Relaxed crystal structures

Fe3VO6 (R3), relaxed in r2SCAN+U:
{"group": "R3", "cell": {"a": 5.056, "c": 13.755}, "sites": [["V", "3a", 0, 0, 0.149], ["Fe", "3a", 0, 0, 0.3579], ["Fe", "3a", 0, 0, 0.6442], ["Fe", "3a", 0, 0, 0.8533], ["O", "9b", 0.3042, 0.0005, 0.2483], ["O", "9b", 0.6921, -0.0044, 0.7497]]}

K2FeVO4 (I-4), relaxed in r2SCAN+U:
{"group": "I-4", "cell": {"a": 5.731, "c": 7.657}, "sites": [["Fe", "2a", 0, 0, 0], ["V", "2c", 0, 0.5, 0.25], ["K", "2b", 0, 0, 0.5], ["K", "2d", 0, 0.5, 0.75], ["O", "8g", 0.132, 0.2522, 0.1266]]}

Fe3VO6 (R-3), relaxed in r2SCAN+U:
{"group": "R-3", "cell": {"a": 5.046, "c": 27.584}, "sites": [["Fe", "6c", 0, 0, 0.072], ["Fe", "6c", 0, 0, 0.1773], ["V", "6c", 0, 0, 0.3256], ["Fe", "6c", 0, 0, 0.4285], ["O", "18f", 0.6952, 0.0011, 0.125], ["O", "18f", 0.697, 0.0038, 0.6256]]}
